Relaxed structures: P42/mnm Ti2N(110) on Pm-3m LaPb3(111)

4 cells of Ti2N(110) on 2 of LaPb3(111), with [1-10] along [10-1]; the film is strained by −0.2% and −0.3% in the plane and +0.3% along its normal. The learned potential PET-MAD placed the film on the substrate, for up to three pairs of terminations. DFT then relaxed up to 6 Å on each side of the interface, with the rest of the substrate held and the rest of the film rigid, and the same atoms of each slab alone.

The interface (10 La, 32 N, 30 Pb and 64 Ti atoms), relaxed in r2SCAN+rVV10:
136
Lattice="6.9593 0 0 0 12.0539 0 0 0 40.32" pbc="T T F"
Pb 1.751 1.024 7.07
Pb 5.195 1.016 7.074
Pb 3.472 4.003 7.073
Pb 1.715 7.043 7.074
Pb 5.231 7.051 7.07
Pb 6.951 10.03 7.073
La 6.945 4.022 7.355
La 3.465 10.049 7.355
Pb 3.475 0.081 9.94
Pb 1.798 2.978 9.943
Pb 5.147 2.982 9.946
Pb 6.955 6.107 9.94
Pb 1.667 9.009 9.946
Pb 5.278 9.005 9.943
La 6.949 0.003 10.097
La 3.469 6.03 10.097
Pb 0 2.009 12.813
La 3.48 2.009 12.813
Pb 1.74 5.022 12.813
Pb 5.22 5.022 12.813
La 0 8.036 12.813
Pb 3.48 8.036 12.813
Pb 1.74 11.049 12.813
Pb 5.22 11.049 12.813
Pb 1.772 0.997 15.575
Pb 5.165 1.026 15.596
Pb 3.489 3.97 15.639
Pb 1.718 7.016 15.641
Pb 5.193 6.976 15.613
Pb 6.9 9.928 15.615
La 0.058 4.008 15.671
La 3.394 10.014 15.662
La 0.069 12.017 18.163
La 3.431 6.032 18.416
Pb 4.892 9.068 18.442
Pb 4.737 2.884 18.466
Pb 0.086 6.008 18.688
Pb 1.383 9.043 18.813
Pb 1.115 2.994 18.867
Pb 3.581 12.016 19.46
Ti 5.728 1.521 20.818
Ti 5.56 4.506 20.785
Ti 5.63 7.511 20.786
Ti 5.769 10.498 20.811
Ti 1.723 1.494 21.326
Ti 1.723 4.529 21.328
Ti 1.726 7.506 21.323
Ti 1.72 10.547 21.339
N 1.867 3.007 22.671
Ti 3.936 3.007 22.723
N 1.841 6.018 22.69
Ti 3.916 6.018 22.655
N 1.875 9.029 22.674
Ti 3.944 9.024 22.711
N 1.862 12.045 22.702
Ti 3.942 12.041 22.665
N 5.338 1.494 22.79
N 5.324 4.514 22.786
N 5.329 7.519 22.782
N 5.341 10.538 22.781
Ti 6.758 3.014 22.897
Ti 6.74 6.016 22.895
Ti 6.766 9.02 22.899
Ti 6.766 12.046 22.886
Ti 1.902 1.496 24.16
Ti 1.896 4.515 24.16
Ti 1.901 7.52 24.159
Ti 1.907 10.539 24.164
Ti 5.261 1.496 24.828
Ti 5.256 4.511 24.828
Ti 5.256 7.524 24.827
Ti 5.26 10.537 24.824
N 1.818 1.497 26.238
Ti 0.405 2.999 26.238
Ti 3.229 3.008 26.238
N 5.296 3.004 26.236
N 1.818 4.51 26.238
Ti 0.405 6.012 26.238
Ti 3.229 6.022 26.238
N 5.296 6.018 26.236
N 1.818 7.524 26.238
Ti 0.405 9.025 26.238
Ti 3.229 9.035 26.238
N 5.296 9.031 26.236
N 1.818 10.537 26.238
Ti 0.405 12.039 26.238
Ti 3.229 12.049 26.238
N 5.296 12.044 26.236
Ti 5.299 1.495 27.662
Ti 5.299 4.509 27.662
Ti 5.299 7.522 27.662
Ti 5.299 10.536 27.662
Ti 1.82 1.495 28.315
Ti 1.82 4.508 28.315
Ti 1.82 7.522 28.315
Ti 1.82 10.535 28.315
N 5.298 1.496 29.731
N 1.818 3.002 29.704
Ti 3.882 3.002 29.71
Ti 6.713 3.002 29.71
N 5.298 4.509 29.731
N 1.818 6.016 29.704
Ti 3.882 6.015 29.71
Ti 6.713 6.015 29.71
N 5.298 7.523 29.731
N 1.818 9.029 29.704
Ti 3.882 9.029 29.71
Ti 6.713 9.029 29.71
N 5.298 10.536 29.731
N 1.818 12.043 29.704
Ti 3.882 12.042 29.71
Ti 6.713 12.042 29.71
Ti 1.818 1.494 31.13
Ti 1.818 4.508 31.13
Ti 1.818 7.521 31.13
Ti 1.818 10.535 31.13
Ti 5.304 1.495 31.812
Ti 5.304 4.508 31.812
Ti 5.304 7.521 31.812
Ti 5.304 10.535 31.812
Ti 0.404 3.001 33.077
Ti 3.236 3 33.072
N 5.299 2.999 33.088
Ti 0.404 6.015 33.077
Ti 3.236 6.013 33.072
N 5.299 6.013 33.088
Ti 0.404 9.028 33.077
Ti 3.236 9.027 33.072
N 5.299 9.026 33.088
Ti 0.404 12.042 33.077
Ti 3.236 12.04 33.072
N 5.299 12.04 33.088
N 1.819 1.493 33.293
N 1.819 4.507 33.293
N 1.819 7.52 33.293
N 1.819 10.534 33.293

The strained slab of P42/mnm Ti2N(110) alone (32 N and 64 Ti atoms), relaxed in r2SCAN+rVV10:
96
Lattice="6.9593 0 0 0 12.0539 0 0 0 25.6" pbc="T T F"
Ti 5.222 1.514 6.593
Ti 5.202 4.525 6.593
Ti 5.202 7.539 6.593
Ti 5.209 10.552 6.593
Ti 1.743 1.512 7.097
Ti 1.742 4.526 7.097
Ti 1.743 7.54 7.097
Ti 1.742 10.553 7.097
N 1.742 0.006 8.408
N 1.742 3.019 8.408
N 1.742 6.033 8.408
N 1.742 9.046 8.408
Ti 3.798 0.007 8.494
Ti 6.645 0.005 8.489
N 5.222 1.512 8.543
Ti 3.798 3.018 8.495
Ti 6.645 3.02 8.489
N 5.22 4.526 8.543
Ti 3.798 6.033 8.496
Ti 6.645 6.033 8.486
N 5.22 7.539 8.543
Ti 3.798 9.047 8.496
Ti 6.645 9.045 8.487
N 5.221 10.553 8.543
Ti 1.742 1.512 9.893
Ti 1.741 4.526 9.893
Ti 1.741 7.539 9.893
Ti 1.741 10.553 9.893
Ti 5.223 1.513 10.56
Ti 5.222 4.526 10.56
Ti 5.223 7.54 10.56
Ti 5.222 10.553 10.56
Ti 0.33 0.001 11.974
Ti 3.154 0.01 11.974
N 5.221 0.006 11.972
N 1.743 1.512 11.974
Ti 0.33 3.014 11.974
Ti 3.154 3.024 11.974
N 5.221 3.02 11.972
N 1.743 4.526 11.974
Ti 0.33 6.028 11.974
Ti 3.154 6.037 11.974
N 5.221 6.033 11.972
N 1.743 7.539 11.974
Ti 0.33 9.041 11.974
N 5.221 9.047 11.972
Ti 3.154 9.051 11.974
N 1.743 10.553 11.974
Ti 5.223 1.511 13.398
Ti 5.223 4.524 13.398
Ti 5.223 7.538 13.398
Ti 5.223 10.551 13.398
Ti 1.744 1.511 14.051
Ti 1.744 4.524 14.051
Ti 1.744 7.537 14.051
Ti 1.744 10.551 14.051
N 1.742 0.004 15.44
Ti 3.807 0.004 15.446
Ti 6.638 0.004 15.446
N 1.742 3.018 15.44
Ti 3.807 3.017 15.446
Ti 6.638 3.017 15.446
N 1.742 6.031 15.44
Ti 3.807 6.031 15.446
Ti 6.638 6.031 15.446
N 1.742 9.045 15.44
Ti 3.807 9.044 15.446
Ti 6.638 9.044 15.446
N 5.222 1.511 15.467
N 5.222 4.525 15.467
N 5.222 7.538 15.467
N 5.222 10.552 15.467
Ti 1.743 1.51 16.866
Ti 1.743 4.523 16.866
Ti 1.743 7.537 16.866
Ti 1.743 10.55 16.866
Ti 5.228 1.51 17.548
Ti 5.228 4.524 17.548
Ti 5.228 7.537 17.548
Ti 5.228 10.551 17.548
Ti 0.329 0.003 18.813
Ti 3.161 0.002 18.808
N 5.224 0.001 18.824
Ti 0.329 3.017 18.813
Ti 3.161 3.016 18.808
N 5.224 3.015 18.824
Ti 0.329 6.03 18.813
Ti 3.161 6.029 18.808
N 5.224 6.028 18.824
Ti 0.329 9.044 18.813
Ti 3.161 9.043 18.808
N 5.224 9.042 18.824
N 1.744 1.509 19.029
N 1.744 4.522 19.029
N 1.744 7.536 19.029
N 1.744 10.549 19.029

The interface (10 La, 32 N, 30 Pb and 64 Ti atoms), relaxed in r2SCAN+rVV10:
136
Lattice="6.9593 0 0 0 12.0539 0 0 0 40.32" pbc="T T F"
Pb 1.751 1.024 6.808
Pb 5.195 1.016 6.813
Pb 3.472 4.003 6.811
Pb 1.715 7.043 6.813
Pb 5.231 7.051 6.808
Pb 6.951 10.03 6.811
La 6.945 4.022 7.093
La 3.465 10.049 7.093
Pb 3.475 0.081 9.678
Pb 1.798 2.978 9.682
Pb 5.147 2.982 9.684
Pb 6.955 6.107 9.678
Pb 1.667 9.009 9.684
Pb 5.278 9.005 9.682
La 6.949 0.003 9.835
La 3.469 6.03 9.835
Pb 0 2.009 12.551
La 3.48 2.009 12.551
Pb 1.74 5.022 12.551
Pb 5.22 5.022 12.551
La 0 8.036 12.551
Pb 3.48 8.036 12.551
Pb 1.74 11.049 12.551
Pb 5.22 11.049 12.551
Pb 5.112 1.034 15.191
Pb 1.843 6.972 15.34
Pb 0.02 9.913 15.335
Pb 1.728 0.975 15.37
La 6.915 3.976 15.357
Pb 3.459 4.029 15.492
Pb 5.214 6.981 15.494
La 3.504 10.023 15.475
La 6.521 12.017 17.794
Pb 0.404 6.029 17.983
Pb 2.295 3.047 18.427
Pb 2.181 8.973 18.37
Pb 5.7 3.018 18.647
Pb 5.631 8.992 18.633
Pb 3.057 12.027 18.846
La 4.07 6.005 19.148
Ti 0.748 1.5 20.404
Ti 0.645 4.574 20.447
Ti 0.642 7.495 20.429
Ti 0.729 10.572 20.396
Ti 5.504 0.006 21.649
N 4.147 1.522 21.743
Ti 5.511 3.045 21.737
N 4.142 4.567 21.708
N 4.139 7.508 21.715
N 0.657 9.047 21.743
N 4.15 10.545 21.743
N 0.667 0.009 21.76
N 0.66 3.018 21.751
Ti 2.771 3.039 21.766
N 0.659 6.035 21.813
Ti 2.77 9.034 21.751
Ti 5.513 9.027 21.762
Ti 2.772 0.007 21.869
Ti 2.734 6.035 21.953
Ti 5.537 6.037 21.953
Ti 0.635 1.512 23.172
Ti 0.661 4.507 23.201
Ti 0.664 7.559 23.195
Ti 0.641 10.556 23.168
Ti 4.18 1.52 23.852
Ti 4.15 4.516 23.864
Ti 4.147 7.55 23.866
Ti 4.175 10.547 23.855
Ti 2.083 0.006 25.239
N 4.158 0.007 25.259
Ti 6.221 0.006 25.274
N 0.674 1.51 25.252
Ti 2.081 3.013 25.26
N 4.151 3.014 25.268
Ti 6.218 3.016 25.279
N 0.672 4.526 25.267
Ti 2.081 6.034 25.257
N 4.148 6.033 25.271
Ti 6.217 6.034 25.26
N 0.671 7.541 25.264
Ti 6.218 9.05 25.273
Ti 2.08 9.052 25.26
N 4.149 9.053 25.27
N 0.674 10.556 25.25
Ti 4.151 1.513 26.683
Ti 4.151 4.527 26.683
Ti 4.151 7.54 26.683
Ti 4.151 10.554 26.683
Ti 0.672 1.513 27.336
Ti 0.672 4.526 27.336
Ti 0.672 7.54 27.336
Ti 0.672 10.553 27.336
N 0.669 0.006 28.733
Ti 2.739 0.007 28.745
Ti 5.561 0.006 28.745
N 4.15 1.513 28.749
N 0.669 3.019 28.733
Ti 2.739 3.02 28.745
Ti 5.561 3.02 28.745
N 4.15 4.527 28.749
N 0.669 6.033 28.733
Ti 2.739 6.033 28.745
Ti 5.561 6.033 28.745
N 4.15 7.54 28.749
N 0.669 9.046 28.733
Ti 2.739 9.047 28.745
Ti 5.561 9.046 28.745
N 4.15 10.554 28.749
Ti 0.671 1.511 30.146
Ti 0.671 4.525 30.146
Ti 0.671 7.538 30.146
Ti 0.671 10.552 30.146
Ti 4.153 1.511 30.819
Ti 4.153 4.524 30.819
Ti 4.153 7.538 30.819
Ti 4.153 10.551 30.819
Ti 2.058 0.002 32.178
Ti 6.246 0.003 32.179
Ti 2.058 3.015 32.178
Ti 6.246 3.016 32.179
Ti 2.058 6.029 32.178
Ti 6.246 6.03 32.179
Ti 2.058 9.042 32.178
Ti 6.246 9.043 32.179
N 4.151 0.004 32.261
N 0.67 1.51 32.275
N 4.151 3.017 32.261
N 0.67 4.523 32.275
N 4.151 6.031 32.261
N 0.67 7.536 32.275
N 4.151 9.044 32.261
N 0.67 10.55 32.275
Ti 4.141 1.51 33.557
Ti 4.141 4.523 33.557
Ti 4.141 7.537 33.557
Ti 4.141 10.55 33.557

The strained slab of P42/mnm Ti2N(110) alone (32 N and 64 Ti atoms), relaxed in r2SCAN+rVV10:
96
Lattice="6.9593 0 0 0 12.0539 0 0 0 26.88" pbc="T T F"
Ti 0.663 1.508 6.931
Ti 0.663 4.521 6.931
Ti 0.663 7.535 6.931
Ti 0.663 10.548 6.931
N 0.663 0.001 8.222
Ti 2.767 0.001 8.214
Ti 5.52 0.001 8.215
N 4.143 1.508 8.157
N 0.663 3.015 8.222
Ti 2.767 3.015 8.214
Ti 5.52 3.015 8.215
N 4.143 4.521 8.157
N 0.663 6.028 8.222
Ti 2.767 6.028 8.214
Ti 5.52 6.028 8.215
N 4.143 7.535 8.157
N 0.663 9.042 8.222
Ti 2.767 9.042 8.214
Ti 5.52 9.041 8.215
N 4.143 10.548 8.157
Ti 0.664 1.508 9.631
Ti 0.664 4.521 9.631
Ti 0.664 7.535 9.631
Ti 0.664 10.548 9.631
Ti 4.142 1.508 10.294
Ti 4.142 4.521 10.294
Ti 4.142 7.535 10.294
Ti 4.142 10.549 10.294
Ti 2.077 0.001 11.703
N 4.143 0.001 11.696
Ti 6.208 0.001 11.702
N 0.663 1.508 11.695
Ti 2.077 3.015 11.703
N 4.143 3.015 11.696
Ti 6.208 3.015 11.702
N 0.663 4.521 11.695
Ti 2.077 6.028 11.703
N 4.143 6.028 11.696
Ti 6.208 6.028 11.702
N 0.663 7.535 11.695
Ti 2.077 9.042 11.703
N 4.143 9.042 11.696
Ti 6.208 9.042 11.702
N 0.663 10.549 11.695
Ti 4.143 1.508 13.116
Ti 4.143 4.522 13.116
Ti 4.143 7.535 13.116
Ti 4.143 10.549 13.116
Ti 0.664 1.508 13.768
Ti 0.664 4.521 13.768
Ti 0.664 7.535 13.768
Ti 0.664 10.548 13.768
N 0.661 0.001 15.165
Ti 2.731 0.002 15.177
Ti 5.553 0.001 15.177
N 4.142 1.509 15.181
N 0.661 3.014 15.165
Ti 2.731 3.015 15.177
Ti 5.553 3.015 15.177
N 4.142 4.522 15.181
N 0.661 6.028 15.165
Ti 2.731 6.029 15.177
Ti 5.553 6.028 15.177
N 4.142 7.536 15.181
N 0.661 9.041 15.165
Ti 2.731 9.042 15.177
Ti 5.553 9.042 15.177
N 4.142 10.549 15.181
Ti 0.663 1.506 16.578
Ti 0.663 4.52 16.578
Ti 0.663 7.533 16.578
Ti 0.663 10.547 16.578
Ti 4.145 1.506 17.251
Ti 4.145 4.519 17.251
Ti 4.145 7.533 17.251
Ti 4.145 10.546 17.251
Ti 2.049 3.011 18.61
Ti 6.238 3.012 18.611
Ti 2.049 6.024 18.61
Ti 6.238 6.025 18.611
Ti 2.049 9.037 18.61
Ti 6.238 9.039 18.611
Ti 2.049 12.051 18.61
Ti 6.238 12.052 18.611
N 4.143 -0.001 18.694
N 0.662 1.505 18.706
N 4.143 3.012 18.694
N 0.662 4.518 18.706
N 4.143 6.026 18.694
N 0.662 7.532 18.706
N 4.143 9.039 18.694
N 0.662 10.545 18.706
Ti 4.133 1.505 19.989
Ti 4.133 4.518 19.989
Ti 4.133 7.532 19.989
Ti 4.133 10.545 19.989

The interface (10 La, 32 N, 30 Pb and 64 Ti atoms), relaxed in r2SCAN+rVV10:
136
Lattice="6.9593 0 0 0 12.0539 0 0 0 40.32" pbc="T T F"
Pb 1.751 1.024 6.963
Pb 5.195 1.016 6.967
Pb 3.472 4.003 6.966
Pb 1.715 7.043 6.967
Pb 5.231 7.051 6.963
Pb 6.951 10.03 6.966
La 6.945 4.022 7.248
La 3.465 10.049 7.248
Pb 3.475 0.081 9.833
Pb 1.798 2.978 9.836
Pb 5.147 2.982 9.838
Pb 6.955 6.107 9.833
Pb 1.667 9.009 9.838
Pb 5.278 9.005 9.836
La 6.949 0.003 9.99
La 3.469 6.03 9.99
Pb 0 2.009 12.705
La 3.48 2.009 12.705
Pb 1.74 5.022 12.705
Pb 5.22 5.022 12.705
La 0 8.036 12.705
Pb 3.48 8.036 12.705
Pb 1.74 11.049 12.705
Pb 5.22 11.049 12.705
La 0.002 3.981 15.493
Pb 3.483 3.973 15.477
Pb 1.687 7.031 15.521
Pb 5.283 7.033 15.521
La 3.483 9.992 15.513
Pb 1.716 0.979 15.616
Pb 5.253 0.977 15.615
Pb 0.004 10.073 15.587
La 3.488 6.066 18.198
Pb 1.729 9.066 18.345
Pb 5.248 9.066 18.344
Pb 1.699 3.109 18.358
Pb 5.279 3.111 18.358
Pb 3.489 0.127 18.485
La 0.01 0.072 18.847
Pb 0.009 6.114 18.843
N 3.49 6.087 20.825
N 0.01 1.527 21.044
Ti 2.087 1.584 21.042
Ti 4.894 1.584 21.04
N 3.49 3.071 21.047
Ti 2.079 4.559 21.007
Ti 4.902 4.559 21.006
Ti 2.076 7.614 21.001
Ti 4.905 7.614 21
N 3.49 9.113 21.021
N 0.01 10.647 21.044
N 3.49 0.052 21.074
Ti 2.084 10.594 21.051
Ti 4.896 10.595 21.051
N 0.011 4.559 21.21
N 0.011 7.61 21.232
Ti 0.01 0.062 22.392
Ti 0.01 3.022 22.399
Ti 0.011 6.082 22.435
Ti 0.011 9.154 22.399
Ti 3.491 6.09 23.03
Ti 3.491 0.064 23.13
Ti 3.491 3.085 23.112
Ti 3.491 9.085 23.107
N 0.011 0.059 24.5
Ti 1.423 1.564 24.519
N 3.491 1.573 24.519
Ti 5.559 1.564 24.52
N 0.011 3.079 24.503
Ti 1.432 4.58 24.534
N 3.491 4.595 24.498
Ti 5.55 4.581 24.534
N 0.011 6.088 24.512
Ti 1.433 7.593 24.535
N 3.491 7.58 24.497
Ti 5.549 7.593 24.535
N 0.011 9.095 24.503
Ti 1.424 10.609 24.518
N 3.491 10.601 24.512
Ti 5.558 10.609 24.518
Ti 3.491 0.06 25.93
Ti 3.491 3.074 25.93
Ti 3.491 6.087 25.93
Ti 3.491 9.101 25.93
Ti 0.012 0.06 26.583
Ti 0.012 3.073 26.583
Ti 0.012 6.087 26.583
Ti 0.012 9.1 26.583
N 3.49 0.061 28.007
N 0.009 1.569 28.005
Ti 2.077 1.563 28.007
Ti 4.901 1.573 28.007
N 3.49 3.075 28.007
N 0.009 4.582 28.005
Ti 2.077 4.577 28.007
Ti 4.901 4.587 28.007
N 3.49 6.088 28.007
N 0.009 7.596 28.005
Ti 2.077 7.59 28.007
Ti 4.901 7.6 28.007
N 3.49 9.102 28.007
N 0.009 10.609 28.005
Ti 2.077 10.604 28.007
Ti 4.901 10.613 28.007
Ti 0.011 0.061 29.394
Ti 0.011 3.075 29.394
Ti 0.011 6.088 29.394
Ti 0.011 9.101 29.394
Ti 3.491 0.06 30.083
Ti 3.491 3.074 30.083
Ti 3.491 6.087 30.083
Ti 3.491 9.101 30.083
N 0.01 0.06 31.419
Ti 1.424 1.566 31.444
Ti 5.556 1.567 31.443
N 0.01 3.074 31.419
Ti 1.424 4.579 31.444
Ti 5.556 4.58 31.443
N 0.01 6.087 31.419
Ti 1.424 7.593 31.444
Ti 5.556 7.593 31.443
N 0.01 9.101 31.419
Ti 1.424 10.606 31.444
Ti 5.556 10.607 31.443
N 3.491 1.567 31.572
N 3.491 4.581 31.572
N 3.491 7.594 31.572
N 3.491 10.607 31.572
Ti 3.49 0.06 32.889
Ti 3.49 3.074 32.889
Ti 3.49 6.087 32.889
Ti 3.49 9.1 32.889
Ti 0.002 0.057 33.409
Ti 0.002 3.07 33.409
Ti 0.002 6.084 33.409
Ti 0.002 9.097 33.409

The strained slab of P42/mnm Ti2N(110) alone (32 N and 64 Ti atoms), relaxed in r2SCAN+rVV10:
96
Lattice="6.9593 0 0 0 12.0539 0 0 0 25.6" pbc="T T F"
N 3.497 0.065 6.514
N 3.497 3.078 6.514
N 3.497 6.092 6.514
N 3.497 9.105 6.514
N 0.016 1.572 6.737
Ti 2.079 1.572 6.749
N 0.016 4.585 6.737
Ti 2.079 4.585 6.749
N 0.016 7.599 6.737
Ti 2.079 7.599 6.749
N 0.016 10.612 6.737
Ti 2.078 10.612 6.749
Ti 4.912 1.572 6.75
Ti 4.912 4.585 6.75
Ti 4.912 7.599 6.75
Ti 4.912 10.612 6.75
Ti 0.017 0.065 8.028
Ti 0.017 3.078 8.028
Ti 0.017 6.092 8.028
Ti 0.017 9.105 8.028
Ti 3.494 0.065 8.702
Ti 3.494 3.079 8.702
Ti 3.494 6.092 8.702
Ti 3.494 9.105 8.702
N 0.015 0.065 10.135
Ti 1.432 1.572 10.134
N 3.494 1.572 10.136
Ti 5.557 1.572 10.133
N 0.015 3.079 10.135
Ti 1.432 4.585 10.134
N 3.494 4.585 10.136
Ti 5.557 4.585 10.133
N 0.015 6.092 10.135
Ti 1.432 7.599 10.134
N 3.494 7.599 10.136
Ti 5.557 7.599 10.133
N 0.015 9.105 10.135
Ti 1.432 10.612 10.134
N 3.494 10.612 10.136
Ti 5.557 10.612 10.133
Ti 3.494 0.065 11.553
Ti 3.494 3.079 11.553
Ti 3.494 6.092 11.553
Ti 3.494 9.106 11.553
Ti 0.015 0.065 12.205
Ti 0.015 3.078 12.205
Ti 0.015 6.092 12.205
Ti 0.015 9.105 12.205
N 3.493 0.067 13.629
N 0.012 1.574 13.627
Ti 2.08 1.568 13.629
Ti 4.904 1.578 13.629
N 3.493 3.08 13.629
N 0.012 4.587 13.627
Ti 2.08 4.582 13.629
Ti 4.904 4.592 13.629
N 3.493 6.093 13.629
N 0.012 7.601 13.627
Ti 2.08 7.595 13.629
Ti 4.904 7.605 13.629
N 3.493 9.107 13.629
N 0.012 10.614 13.627
Ti 2.08 10.609 13.629
Ti 4.904 10.618 13.629
Ti 0.014 0.066 15.016
Ti 0.014 3.08 15.016
Ti 0.014 6.093 15.016
Ti 0.014 9.107 15.016
Ti 3.494 0.065 15.705
Ti 3.494 3.079 15.705
Ti 3.494 6.092 15.705
Ti 3.494 9.106 15.705
N 0.014 0.065 17.041
N 0.014 3.079 17.041
N 0.014 6.092 17.041
N 0.014 9.106 17.041
Ti 1.428 1.571 17.066
Ti 5.559 1.572 17.065
Ti 1.428 4.584 17.066
Ti 5.559 4.585 17.065
Ti 1.428 7.598 17.066
Ti 5.559 7.599 17.065
Ti 1.428 10.611 17.066
Ti 5.559 10.612 17.065
N 3.494 1.572 17.195
N 3.494 4.586 17.195
N 3.494 7.599 17.195
N 3.494 10.613 17.195
Ti 3.493 0.065 18.511
Ti 3.493 3.079 18.511
Ti 3.493 6.092 18.511
Ti 3.493 9.105 18.511
Ti 0.005 0.062 19.031
Ti 0.005 3.075 19.031
Ti 0.005 6.089 19.031
Ti 0.005 9.102 19.031
